Relaxed structures from a DFT study of these cases:
- MoCl5 adsorbed on a full inhibitor layer of butylphosphonic acid (bound by BuPO3H2 → PC4H10O3* + ½ H2; 5.4 per nm²) on bare W(110)
- the reaction MoCl5 → MoCl4* + Cl* at a full inhibitor layer of butylphosphonic acid (bound by BuPO3H2 → PC4H10O3* + ½ H2; 5.4 per nm²) on bare W(110)
- the reaction [C4H10O3P]H* + MoCl5 → [C4H10O3P]MoCl4* + HCl at a full inhibitor layer of butylphosphonic acid (bound by BuPO3H2 → PC4H10O3* + ½ H2; 5.4 per nm²) on bare W(110)
- MoCl5 adsorbed on a full inhibitor layer of butylphosphonic acid (bound by BuPO3H2 → PC4H10O3* + ½ H2; 5.4 per nm²), less one molecule per cell, on bare W(110)
- the reaction [C4H10O3P]* + MoCl5 → Cl* + [C4H10O3P]MoCl4* at a full inhibitor layer of butylphosphonic acid (bound by BuPO3H2 → PC4H10O3* + ½ H2; 5.4 per nm²), less one molecule per cell, on bare W(110)

They can include metastable forms and reference structures, such as a clean host or a free molecule. Learned potentials proposed many of the starting structures, and made any amorphous part.

A slab (C32Cl5H80MoO24P8W84, net moment 2.6 μB), relaxed in r2SCAN+rVV10 with the first 42 atoms held:
234
Lattice="12.9382 0 0 -5.9863 11.47 0 0 0 32.5" pbc="T T F"
W 3.862 0.273 6
W 11.586 0.819 6
W 6.373 1.365 6
W 1.159 1.912 6
W 8.883 2.458 6
W 3.669 3.004 6
W -1.545 3.55 6
W 6.179 4.096 6
W 0.965 4.643 6
W 8.69 5.189 6
W 3.476 5.735 6
W -1.738 6.281 6
W 5.986 6.827 6
W 0.772 7.374 6
W 8.497 7.92 6
W 3.283 8.466 6
W -1.931 9.012 6
W 5.793 9.558 6
W 0.579 10.104 6
W -4.635 10.651 6
W 3.09 11.197 6
W 0 0 8.235
W 7.724 0.546 8.235
W 2.51 1.092 8.235
W 10.235 1.639 8.235
W 5.021 2.185 8.235
W -0.193 2.731 8.235
W 7.531 3.277 8.235
W 2.317 3.823 8.235
W 10.042 4.37 8.235
W 4.828 4.916 8.235
W -0.386 5.462 8.235
W 7.338 6.008 8.235
W 2.124 6.554 8.235
W -3.09 7.101 8.235
W 4.635 7.647 8.235
W -0.579 8.193 8.235
W 7.145 8.739 8.235
W 1.931 9.285 8.235
W -3.283 9.832 8.235
W 4.441 10.378 8.235
W -0.772 10.924 8.235
W 8.483 7.908 10.45
W -1.932 9.015 10.446
W 0.575 10.104 10.447
W 3.861 0.29 10.471
W 11.593 0.831 10.454
W 6.378 1.373 10.478
W 1.165 1.911 10.468
W 8.899 2.467 10.458
W 3.67 3.009 10.482
W -1.543 3.539 10.455
W 6.177 4.105 10.474
W 0.97 4.635 10.487
W 8.689 5.185 10.475
W 3.472 5.735 10.481
W -1.735 6.277 10.456
W 5.977 6.822 10.478
W 0.773 7.379 10.472
W 3.281 8.459 10.451
W 5.785 9.553 10.474
W -4.638 10.652 10.459
W 3.093 11.199 10.47
W 7.698 0.558 12.611
W 2.086 6.615 12.635
W -3.058 7.134 12.634
W -3.296 9.806 12.581
W 4.447 10.353 12.581
W -0.792 10.937 12.633
W 2.543 1.087 12.706
W 10.243 1.62 12.695
W 5.03 2.201 12.701
W -0.211 2.677 12.663
W 7.555 3.274 12.664
W 2.305 3.851 12.715
W 10.041 4.357 12.677
W 4.841 4.913 12.714
W -0.388 5.435 12.651
W 7.391 5.998 12.706
W 4.608 7.639 12.703
W -0.584 8.2 12.662
W 7.129 8.7 12.679
W 1.944 9.344 12.656
W -5.965 11.457 12.664
O -0.17 2.732 14.747
O 7.556 3.166 14.734
O 9.897 4.647 14.733
O 1.873 9.394 14.746
O 6.987 11.282 14.721
O 2.746 0.796 14.813
O 10.068 1.157 14.755
O 5.103 5.019 14.754
O -0.196 5.268 14.844
O 7.691 5.967 14.789
O -3.032 7.169 14.787
O -0.466 8.278 14.773
O 7.156 8.753 14.754
O -0.978 10.939 14.779
O 5.174 2.236 14.873
O 2.004 4.007 14.902
O 1.627 6.912 14.927
O 4.524 7.466 14.875
O -3.229 9.798 14.891
H 0.844 6.212 14.973
H -2.941 8.865 15.106
H 6.452 0.098 15.195
O 7.203 0.754 15.238
P 0.519 3.97 15.335
P 9.149 5.918 15.262
P 0.962 8.318 15.304
P -2.4 11.113 15.325
P 6.592 2.232 15.436
H 4.727 8.955 15.365
O 5.033 9.902 15.528
P 6.616 9.999 15.451
H 9.98 3.565 15.709
P 4.691 6.159 15.679
H 2.851 5.075 15.822
H -0.503 1.418 15.871
P 10.345 1.445 16.206
H 3.717 2.731 16.195
O 3.382 5.7 16.391
O 10.032 2.935 16.519
O 11.832 1.141 16.603
H 6.6 5.685 16.948
H 6.276 7.389 16.945
C 9.322 5.676 17.036
H -0.834 3.531 17.084
C 0.231 3.779 17.091
H -2.617 5.234 17.114
C 5.799 6.414 17.077
C 0.963 8.523 17.074
H 3.024 9.1 17.088
H 8.018 9.223 17.135
C 7.313 10.059 17.107
H -5.033 10.976 17.13
C -2.262 11.206 17.101
H 4.607 0.366 17.238
C 6.714 2.732 17.164
H 7.771 3.014 17.226
H 6.145 3.668 17.182
H -1.581 9.157 17.248
H 0.538 9.521 17.234
H 8.436 0.53 17.296
H 8.634 4.869 17.301
H 0.744 2.853 17.362
Cl 3.373 2.918 17.438
H 2.889 0.322 17.48
C 9.504 0.559 17.501
H 2.731 7.429 17.536
H 0.279 7.803 17.529
H 3.879 11.001 17.483
C 2.367 8.445 17.668
H -3.007 7.587 17.771
H -0.093 5.739 17.949
C -2.088 9.9 17.871
C 9.243 6.793 18.058
H 8.243 7.227 18.104
H -3.077 9.5 18.093
C 0.436 4.81 18.195
H 1.493 5.056 18.331
H 5.79 9.118 18.338
C 6.412 10.021 18.338
H 5.736 10.873 18.324
H 5.316 1.629 18.414
C 6.363 1.922 18.412
H 6.959 1.008 18.468
H 4.662 5.294 18.535
C 5.151 6.269 18.459
H 4.356 7.007 18.578
C 9.842 1.268 18.829
H 9.386 2.261 18.825
H 10.922 1.443 18.885
H -0.367 10.571 18.98
C 2.415 8.825 19.143
C -1.332 10.094 19.185
H -1.197 3.924 19.27
H -2.246 5.893 19.331
H 1.93 9.795 19.284
C 9.657 6.231 19.419
H 3.462 8.968 19.434
C -0.151 4.189 19.47
H 6.949 5.708 19.494
H 6.622 7.425 19.51
H 7.634 3.155 19.646
H 5.96 3.67 19.564
H 9.072 5.326 19.624
C 6.146 6.444 19.597
H -1.094 9.11 19.604
H 8.013 9.274 19.552
C 7.269 10.076 19.599
H -5.103 11.015 19.594
C 6.6 2.787 19.651
H 0.363 3.239 19.651
H 3.632 0.439 19.837
H 0.735 7.616 19.793
H 8.346 0.308 20.043
H 2.298 6.827 19.964
C 9.416 0.523 20.083
C 1.781 7.786 20.051
H 3.93 11.023 20.118
C -2.099 10.915 20.214
H -2.858 8.115 20.416
Cl 3.13 3.471 20.536
H -3.032 10.423 20.493
H -0.601 5.986 20.627
C -3.406 7.188 20.594
C -0.077 5.033 20.731
H 8.492 7.45 20.792
H 5.841 9.087 20.904
C 6.485 9.97 20.897
H 5.248 1.794 21.01
C 6.293 2.092 20.967
H 0.954 5.268 20.997
C 5.5 6.313 20.969
H 6.904 1.202 21.118
H 5.087 5.315 21.122
H 4.674 7.02 21.085
H 1.814 8.087 21.1
H 5.859 10.849 21.051
H -1.514 11.053 21.124
C 9.743 1.324 21.335
H 9.218 2.282 21.336
H 10.814 1.534 21.397
H -3.003 6.739 21.503
H -0.533 4.502 21.57
H 6.47 2.76 21.812
H 6.218 6.508 21.768
H 7.156 9.905 21.755
Cl 0.656 1.618 22.14
H 9.455 0.788 22.241
Mo 2.371 3.083 22.655
Cl 3.89 1.815 23.746
Cl 2.443 5.127 23.695

A slab (C32Cl4H79MoO24P8W84, net moment 2.5 μB), relaxed in r2SCAN+rVV10 with the first 42 atoms held:
232
Lattice="12.9382 0 0 -5.9863 11.47 0 0 0 32.5" pbc="T T F"
W 3.862 0.273 6
W 11.586 0.819 6
W 6.373 1.365 6
W 1.159 1.912 6
W 8.883 2.458 6
W 3.669 3.004 6
W -1.545 3.55 6
W 6.179 4.096 6
W 0.965 4.643 6
W 8.69 5.189 6
W 3.476 5.735 6
W -1.738 6.281 6
W 5.986 6.827 6
W 0.772 7.374 6
W 8.497 7.92 6
W 3.283 8.466 6
W -1.931 9.012 6
W 5.793 9.558 6
W 0.579 10.104 6
W -4.635 10.651 6
W 3.09 11.197 6
W 0 0 8.235
W 7.724 0.546 8.235
W 2.51 1.092 8.235
W 10.235 1.639 8.235
W 5.021 2.185 8.235
W -0.193 2.731 8.235
W 7.531 3.277 8.235
W 2.317 3.823 8.235
W 10.042 4.37 8.235
W 4.828 4.916 8.235
W -0.386 5.462 8.235
W 7.338 6.008 8.235
W 2.124 6.554 8.235
W -3.09 7.101 8.235
W 4.635 7.647 8.235
W -0.579 8.193 8.235
W 7.145 8.739 8.235
W 1.931 9.285 8.235
W -3.283 9.832 8.235
W 4.441 10.378 8.235
W -0.772 10.924 8.235
W -1.727 6.264 10.447
W 8.483 7.904 10.439
W -1.928 9.015 10.43
W -4.645 10.651 10.449
W 3.861 0.282 10.457
W 11.586 0.83 10.48
W 6.38 1.374 10.475
W 1.151 1.905 10.469
W 8.9 2.464 10.489
W 3.663 3.015 10.468
W -1.555 3.514 10.46
W 6.183 4.11 10.472
W 0.966 4.637 10.473
W 8.689 5.179 10.477
W 3.479 5.744 10.471
W 5.975 6.824 10.473
W 0.791 7.396 10.457
W 3.281 8.467 10.473
W 5.782 9.558 10.482
W 0.584 10.108 10.462
W 3.099 11.207 10.493
W -0.394 5.438 12.538
W 5.012 2.203 12.648
W 2.337 3.829 12.635
W -3.054 7.131 12.597
W -0.573 8.192 12.643
W -3.296 9.808 12.562
W 4.454 10.368 12.647
W -0.804 10.916 12.629
W 0.023 0.002 12.665
W 7.68 0.57 12.656
W 2.54 1.052 12.671
W -0.189 2.701 12.701
W 7.545 3.306 12.681
W 10.049 4.371 12.729
W 4.851 4.931 12.718
W 7.387 6 12.723
W 2.083 6.577 12.656
W 4.609 7.625 12.698
W 7.13 8.706 12.655
W 1.948 9.329 12.706
W 10.222 1.657 12.813
O 9.965 4.7 14.723
O -3.036 7.215 14.676
O -0.463 8.133 14.703
O 7.135 8.766 14.746
O 7.021 11.304 14.738
O 2.738 0.775 14.801
O 5.086 2.228 14.779
O 0.015 2.645 14.807
O 7.459 3.212 14.774
O 5.079 5.045 14.775
O 7.729 5.978 14.772
O 1.615 6.71 14.844
O 1.838 9.228 14.813
O -3.253 9.77 14.821
O -1.001 10.907 14.81
O 7.178 0.76 14.942
O 9.997 1.689 14.898
O 2.348 3.662 14.926
O 4.588 7.506 14.863
H -3.012 8.805 15.019
H 6.488 0.051 15.057
H 3.087 3.064 15.164
P 9.203 5.945 15.245
H 4.631 9.041 15.22
O 4.953 9.997 15.207
P 6.502 2.198 15.347
P 0.957 8.073 15.29
P -2.434 11.066 15.316
P 6.55 10.01 15.398
H 0.822 5.593 15.463
P 0.936 3.422 15.706
P 4.735 6.214 15.696
H 12.209 1.03 15.758
H 2.63 6.175 15.804
O 0.392 4.839 15.991
P 10.225 1.545 16.4
O 3.382 5.909 16.412
O 11.696 1.018 16.594
H 8.229 0.255 16.696
H -2.785 7.978 16.83
H 1.937 1.749 16.9
H 6.522 7.211 16.897
H 3.67 10.772 16.921
H 4.906 3.789 17.023
C 9.392 5.961 17.013
C 6.434 2.27 17.136
C 5.825 6.398 17.117
H -0.357 7.99 17.147
C 0.719 8.14 17.063
C 7.069 10.056 17.122
C -2.477 11.122 17.104
C 9.206 0.263 17.168
C 1.289 2.575 17.206
H 9.99 5.076 17.227
H 6.433 5.491 17.169
H 7.836 9.28 17.187
H -5.373 11.025 17.215
H 3.525 0.718 17.338
O 10.06 2.784 17.268
H 0.905 9.189 17.297
H -0.421 10.601 17.33
H -3.457 10.764 17.419
H 6.519 1.254 17.532
H 0.346 2.119 17.52
H 7.332 2.81 17.458
H 8.424 5.764 17.466
H 4.329 2.255 17.565
C -2.907 7.223 17.61
C 5.165 2.947 17.671
H 1.289 6.22 17.903
H -1.902 6.965 17.947
H -1.52 9.36 17.892
C -1.356 10.436 17.871
H 2.657 4.043 18.069
C 1.395 7.283 18.128
H 2.462 7.494 18.174
H 5.506 9.016 18.203
H 5.385 10.766 18.221
C 6.083 9.937 18.28
C 1.849 3.376 18.383
C 5.057 6.604 18.436
H 4.432 7.499 18.367
H 8.176 7.71 18.532
H 4.35 5.786 18.561
C 9.072 0.431 18.682
H 1.042 4.006 18.761
C -3.702 7.843 18.758
H -3.529 8.922 18.756
H 1.507 10.476 18.817
H 8.456 1.316 18.905
H 10.06 0.567 19.144
C 5.27 3.483 19.099
H 5.966 4.31 19.061
H 4.975 0.585 19.187
H 3.09 9.813 19.16
H 3.307 2.054 19.28
C 2.447 10.683 19.34
C -1.199 10.987 19.282
Mo 10.323 2.96 19.412
H 4.306 3.918 19.355
Cl 8.283 4.139 19.376
Cl -1.289 4.832 19.435
H -0.317 7.313 19.422
H 1.657 1.554 19.49
C 2.307 2.427 19.494
C 0.742 7.578 19.477
Cl -0.701 1.612 19.616
H 6.787 5.988 19.566
C 6.79 10.005 19.634
C 5.963 6.694 19.659
H 6.43 7.674 19.695
H 0.777 8.654 19.667
H 7.49 9.181 19.738
H -0.295 10.566 19.726
H -5.547 10.915 19.667
H -3.314 11.059 19.821
H 6.562 1.95 19.972
C 5.713 2.577 20.243
C -3.426 7.322 20.159
C -2.355 10.755 20.241
H 9.291 6.261 20.251
H 1.384 5.757 20.449
H -2.379 7.464 20.434
H -2.428 9.707 20.529
H 4.911 1.942 20.616
C 1.396 6.833 20.626
H 2.434 7.144 20.75
H 5.087 9.198 20.716
C 5.815 10.008 20.802
C 2.191 10.851 20.829
H 5.275 10.952 20.85
C 2.258 3.051 20.879
H -4.037 7.86 20.89
H 7.499 0.214 21.024
H 2.885 3.943 20.95
H 4.778 5.455 20.994
C 5.242 6.443 20.975
H 6.052 3.197 21.074
H 1.233 3.338 21.122
H 4.457 7.178 21.155
H -2.207 11.335 21.155
H 1.752 9.947 21.258
H 3.116 11.063 21.366
H 2.597 2.346 21.641
H 0.875 7.015 21.567
Cl 9.893 2.542 21.658
H 5.941 6.499 21.812
H 6.338 9.882 21.751

A slab (C28Cl5H70MoO21P7W84, net moment 2 μB), relaxed in r2SCAN+rVV10 with the first 42 atoms held:
216
Lattice="12.9382 0 0 -5.9863 11.47 0 0 0 30" pbc="T T F"
W 3.862 0.273 6
W 11.586 0.819 6
W 6.373 1.365 6
W 1.159 1.912 6
W 8.883 2.458 6
W 3.669 3.004 6
W -1.545 3.55 6
W 6.179 4.096 6
W 0.965 4.643 6
W 8.69 5.189 6
W 3.476 5.735 6
W -1.738 6.281 6
W 5.986 6.827 6
W 0.772 7.374 6
W 8.497 7.92 6
W 3.283 8.466 6
W -1.931 9.012 6
W 5.793 9.558 6
W 0.579 10.104 6
W -4.635 10.651 6
W 3.09 11.197 6
W 0 0 8.235
W 7.724 0.546 8.235
W 2.51 1.092 8.235
W 10.235 1.639 8.235
W 5.021 2.185 8.235
W -0.193 2.731 8.235
W 7.531 3.277 8.235
W 2.317 3.823 8.235
W 10.042 4.37 8.235
W 4.828 4.916 8.235
W -0.386 5.462 8.235
W 7.338 6.008 8.235
W 2.124 6.554 8.235
W -3.09 7.101 8.235
W 4.635 7.647 8.235
W -0.579 8.193 8.235
W 7.145 8.739 8.235
W 1.931 9.285 8.235
W -3.283 9.832 8.235
W 4.441 10.378 8.235
W -0.772 10.924 8.235
W -1.541 3.548 10.438
W 3.861 0.283 10.467
W 11.587 0.825 10.471
W 6.373 1.366 10.473
W 1.151 1.909 10.473
W 8.895 2.459 10.46
W 3.661 3.014 10.479
W 6.184 4.1 10.472
W 0.97 4.64 10.483
W 8.694 5.19 10.473
W 3.48 5.738 10.481
W -1.724 6.283 10.453
W 5.981 6.821 10.484
W 0.788 7.394 10.465
W 8.489 7.909 10.456
W 3.287 8.459 10.477
W -1.935 9.018 10.451
W 5.787 9.551 10.488
W 0.575 10.104 10.461
W -4.647 10.653 10.464
W 3.078 11.182 10.455
W 7.722 0.556 12.644
W 10.238 1.638 12.569
W 7.57 3.277 12.648
W 10.062 4.368 12.643
W -0.397 5.452 12.557
W -3.048 7.118 12.64
W -3.311 9.81 12.596
W -0.791 10.927 12.648
W 0.003 0.028 12.688
W 2.537 1.06 12.666
W 5.045 2.192 12.671
W -0.217 2.727 12.71
W 2.327 3.826 12.662
W 4.846 4.907 12.726
W 7.381 6.002 12.689
W 2.066 6.574 12.685
W 4.609 7.612 12.706
W -0.583 8.19 12.675
W 7.123 8.726 12.688
W 1.935 9.33 12.686
W 4.438 10.371 12.653
O 2.767 0.843 14.835
O 5.222 2.199 14.769
O -0.191 2.682 14.831
O 7.59 3.19 14.822
O 5.009 5.002 14.781
O 7.641 6.015 14.811
O -2.997 7.109 14.772
O -0.469 8.166 14.778
O 6.998 8.855 14.823
O 1.826 9.304 14.775
O -0.973 10.952 14.806
O 6.861 11.404 14.793
O 1.652 6.794 14.897
O 4.55 7.481 14.871
O -3.236 9.838 14.892
O 4.719 10.116 14.933
O 2.251 3.467 15.05
O 9.753 4.589 14.971
O 7.346 0.76 15.097
H 2.695 2.577 15.096
H 9.052 3.881 15.084
H -2.889 8.941 15.119
H 4.319 9.228 15.119
H 6.723 0.006 15.214
P 9.058 6.017 15.35
P 0.965 8.159 15.316
P 6.309 10.107 15.339
P 6.606 2.177 15.392
H 0.882 5.646 15.406
P -2.384 11.141 15.354
P 0.776 3.425 15.703
P 4.716 6.187 15.695
O 0.388 4.905 15.917
H 2.636 6.219 15.94
O 3.402 5.922 16.51
H 6.63 7.104 16.686
H 6.493 5.388 16.982
H -1.575 6.065 16.973
C 5.934 6.326 17.004
H 11.568 0.745 17.072
C 6.356 2.423 17.132
C 9.198 6.131 17.129
C 0.982 8.26 17.105
H 3.136 8.344 17.086
C 6.275 10.167 17.121
C -2.361 11.202 17.138
H 1.067 1.616 17.184
H 5.669 3.28 17.152
C 0.907 2.692 17.32
H 3.089 0.649 17.402
H 9.012 7.181 17.383
H 0.15 8.894 17.429
H -3.814 9.593 17.414
H 2.351 9.891 17.355
H 7.311 10.297 17.448
H 5.788 1.572 17.52
H -2.309 4.587 17.545
H 0.791 7.255 17.499
H 5.941 9.198 17.506
H 4.348 11.054 17.515
H -1.328 11.345 17.464
H 8.251 3.385 17.583
H 8.415 5.55 17.616
C -2.364 5.679 17.626
C 2.313 8.831 17.62
C 5.403 11.306 17.658
H -0.086 2.806 17.772
H 2.972 3.138 17.803
C -2.949 10.023 17.929
C 7.553 2.672 18.042
H -2.201 9.226 18.009
H 1.864 4.44 18.141
H 8.099 1.737 18.19
C 1.973 3.353 18.201
C 5.391 6.601 18.402
H 4.709 7.454 18.381
H 4.79 5.753 18.744
H 2.706 6.506 18.953
H 7.11 7.718 19.018
C 11.661 0.111 19.131
H 10.765 2.085 19.087
H -0.087 5.301 19.072
C -2.098 6.106 19.067
H -1.839 7.169 19.09
C 2.524 8.669 19.123
H 6.495 4.132 19.192
H -4.007 11.369 19.202
H 12.705 0.424 19.255
C -3.333 10.513 19.322
Cl 0.299 11.261 19.328
C 7.05 3.206 19.381
C 6.506 6.888 19.399
H 3.542 9.005 19.354
H 7.187 6.034 19.461
C 2.3 7.254 19.636
H 1.864 9.356 19.649
H 9.691 0.809 19.667
C 10.721 1.168 19.684
C 1.89 2.923 19.662
C -0.983 5.286 19.699
H -3.011 6.005 19.663
H 5.564 10.653 19.705
H 2.128 1.859 19.752
H 6.326 2.493 19.784
H -1.293 4.244 19.814
H 1.236 7.053 19.769
H -2.433 10.905 19.799
H 7.911 9.287 19.875
H 0.858 3.042 20.012
H 8.964 4.044 19.986
H 3.866 3.619 20.219
H -3.461 8.539 20.226
C -4.008 9.484 20.21
C 8.147 3.448 20.405
C 2.828 3.732 20.544
H 2.573 4.792 20.509
H 2.775 7.109 20.609
H 10.961 1.427 20.716
H -0.709 5.666 20.684
H 8.568 2.504 20.752
C 5.977 7.217 20.787
H 5.318 8.089 20.764
H 5.4 6.381 21.189
Cl -0.679 8.74 21.197
H -4.066 9.842 21.239
H 7.76 3.975 21.278
H 6.789 7.429 21.484
H 2.775 3.406 21.583
Cl 4.665 1.129 21.833
Mo 0.077 10.81 21.781
Cl 2.313 11.128 21.963
Cl -0.206 10.404 24.038

A slab (C28Cl5H70MoO21P7W84, net moment 2 μB), relaxed in r2SCAN+rVV10 with the first 42 atoms held:
216
Lattice="12.9382 0 0 -5.9863 11.47 0 0 0 30" pbc="T T F"
W 3.862 0.273 6
W 11.586 0.819 6
W 6.373 1.365 6
W 1.159 1.912 6
W 8.883 2.458 6
W 3.669 3.004 6
W -1.545 3.55 6
W 6.179 4.096 6
W 0.965 4.643 6
W 8.69 5.189 6
W 3.476 5.735 6
W -1.738 6.281 6
W 5.986 6.827 6
W 0.772 7.374 6
W 8.497 7.92 6
W 3.283 8.466 6
W -1.931 9.012 6
W 5.793 9.558 6
W 0.579 10.104 6
W -4.635 10.651 6
W 3.09 11.197 6
W 0 0 8.235
W 7.724 0.546 8.235
W 2.51 1.092 8.235
W 10.235 1.639 8.235
W 5.021 2.185 8.235
W -0.193 2.731 8.235
W 7.531 3.277 8.235
W 2.317 3.823 8.235
W 10.042 4.37 8.235
W 4.828 4.916 8.235
W -0.386 5.462 8.235
W 7.338 6.008 8.235
W 2.124 6.554 8.235
W -3.09 7.101 8.235
W 4.635 7.647 8.235
W -0.579 8.193 8.235
W 7.145 8.739 8.235
W 1.931 9.285 8.235
W -3.283 9.832 8.235
W 4.441 10.378 8.235
W -0.772 10.924 8.235
W -1.542 3.549 10.438
W 3.863 0.281 10.467
W 11.586 0.825 10.472
W 6.374 1.365 10.475
W 1.151 1.91 10.474
W 8.895 2.459 10.459
W 3.662 3.014 10.478
W 6.183 4.1 10.472
W 0.97 4.64 10.483
W 8.694 5.191 10.473
W 3.48 5.739 10.479
W -1.725 6.283 10.453
W 5.981 6.821 10.484
W 0.788 7.393 10.466
W 8.488 7.91 10.456
W 3.287 8.459 10.476
W -1.934 9.017 10.451
W 5.787 9.551 10.488
W 0.575 10.104 10.461
W -4.647 10.652 10.465
W 3.079 11.183 10.456
W 7.723 0.556 12.644
W 10.238 1.638 12.57
W 7.571 3.278 12.648
W 10.061 4.369 12.645
W -0.397 5.452 12.558
W -3.048 7.118 12.639
W -3.311 9.809 12.597
W -0.791 10.926 12.65
W 0.001 0.026 12.69
W 2.536 1.061 12.664
W 5.045 2.191 12.671
W -0.218 2.727 12.71
W 2.33 3.829 12.663
W 4.846 4.907 12.725
W 7.383 6.003 12.69
W 2.068 6.574 12.685
W 4.609 7.611 12.704
W -0.582 8.191 12.677
W 7.122 8.727 12.688
W 1.935 9.331 12.686
W 4.438 10.37 12.654
O 2.764 0.844 14.83
O 5.219 2.202 14.766
O -0.188 2.682 14.829
O 7.587 3.192 14.82
O 5.013 5.003 14.78
O 7.642 6.017 14.811
O -2.995 7.111 14.773
O -0.464 8.166 14.78
O 7 8.856 14.824
O 1.828 9.305 14.775
O -0.977 10.952 14.809
O 6.859 11.401 14.794
O 1.657 6.793 14.895
O 4.546 7.48 14.871
O -3.239 9.839 14.891
O 4.718 10.11 14.932
O 2.252 3.466 15.047
O 9.753 4.59 14.973
O 7.342 0.766 15.109
H 2.693 2.575 15.093
H 9.052 3.883 15.084
H -2.894 8.941 15.121
H 4.321 9.22 15.116
H 6.723 0.011 15.238
P 0.971 8.158 15.317
P 6.306 10.105 15.34
P 6.601 2.184 15.395
H 0.883 5.649 15.4
P 9.059 6.019 15.351
P -2.389 11.142 15.354
P 0.777 3.427 15.701
P 4.715 6.187 15.695
O 0.39 4.907 15.912
H 2.636 6.21 15.942
O 3.403 5.915 16.511
H 6.626 7.112 16.681
H 6.497 5.397 16.98
H -1.575 6.053 16.976
C 5.934 6.332 17.002
H 11.576 0.751 17.059
C 6.348 2.447 17.131
H 5.669 3.31 17.14
C 9.198 6.133 17.13
C 0.994 8.254 17.106
H 3.148 8.31 17.094
C 6.267 10.168 17.122
C -2.376 11.208 17.137
H 1.076 1.624 17.184
C 0.905 2.697 17.319
H 2.381 9.872 17.325
H 3.062 0.65 17.394
H 9.017 7.184 17.382
H 0.166 8.891 17.436
H -3.817 9.59 17.415
H 5.773 1.605 17.528
H 0.802 7.249 17.498
H 5.921 9.204 17.507
H 7.303 10.288 17.455
H 4.346 11.073 17.51
H -1.346 11.364 17.469
H 8.246 3.404 17.576
H -2.319 4.583 17.558
H 8.412 5.556 17.617
C -2.366 5.677 17.63
C 2.33 8.819 17.615
C 5.403 11.317 17.652
H -0.095 2.8 17.761
H 2.958 3.185 17.812
C -2.954 10.026 17.93
C 7.548 2.695 18.038
H -2.201 9.235 18.01
H 8.091 1.759 18.188
C 1.954 3.368 18.213
H 1.816 4.453 18.172
C 5.393 6.606 18.401
H 4.704 7.454 18.379
H 4.798 5.755 18.744
H 7.101 7.74 19.011
C 11.662 0.131 19.122
H 10.808 2.123 19.061
H -0.091 5.305 19.088
C -2.1 6.113 19.068
H 2.749 6.527 19.085
H -1.837 7.176 19.082
C 2.532 8.696 19.123
H 12.711 0.427 19.246
H 6.491 4.157 19.186
H -4.02 11.369 19.2
H 3.556 9.017 19.349
C -3.341 10.517 19.322
Cl 0.3 11.28 19.287
C 7.051 3.234 19.377
C 6.508 6.904 19.393
H 7.199 6.057 19.45
H 9.703 0.871 19.636
H 1.885 9.412 19.622
C 10.74 1.21 19.662
H 2.175 1.854 19.734
C 1.877 2.904 19.664
C -0.99 5.295 19.71
H -3.015 6.022 19.663
H 1.209 7.098 19.736
C 2.279 7.307 19.686
H 5.548 10.681 19.705
H 6.331 2.521 19.788
H -1.302 4.253 19.828
H -2.442 10.916 19.796
H 7.905 9.295 19.89
H 0.837 2.957 20.003
H 8.967 4.08 19.961
H -3.466 8.541 20.222
C -4.01 9.488 20.214
H 3.8 3.715 20.253
C 8.153 3.487 20.391
C 2.757 3.744 20.579
H 2.428 4.784 20.585
H 10.974 1.468 20.696
H 8.578 2.547 20.745
H -0.721 5.679 20.694
H 2.661 7.227 20.706
C 5.983 7.222 20.785
H 5.317 8.088 20.77
H 5.415 6.379 21.188
Cl -0.682 8.763 21.152
H -4.055 9.844 21.244
H 7.772 4.023 21.262
H 6.797 7.438 21.478
H 2.727 3.374 21.603
Mo 0.092 10.824 21.742
Cl 4.666 1.131 21.817
Cl 2.326 11.172 21.907
Cl -0.144 10.38 23.996
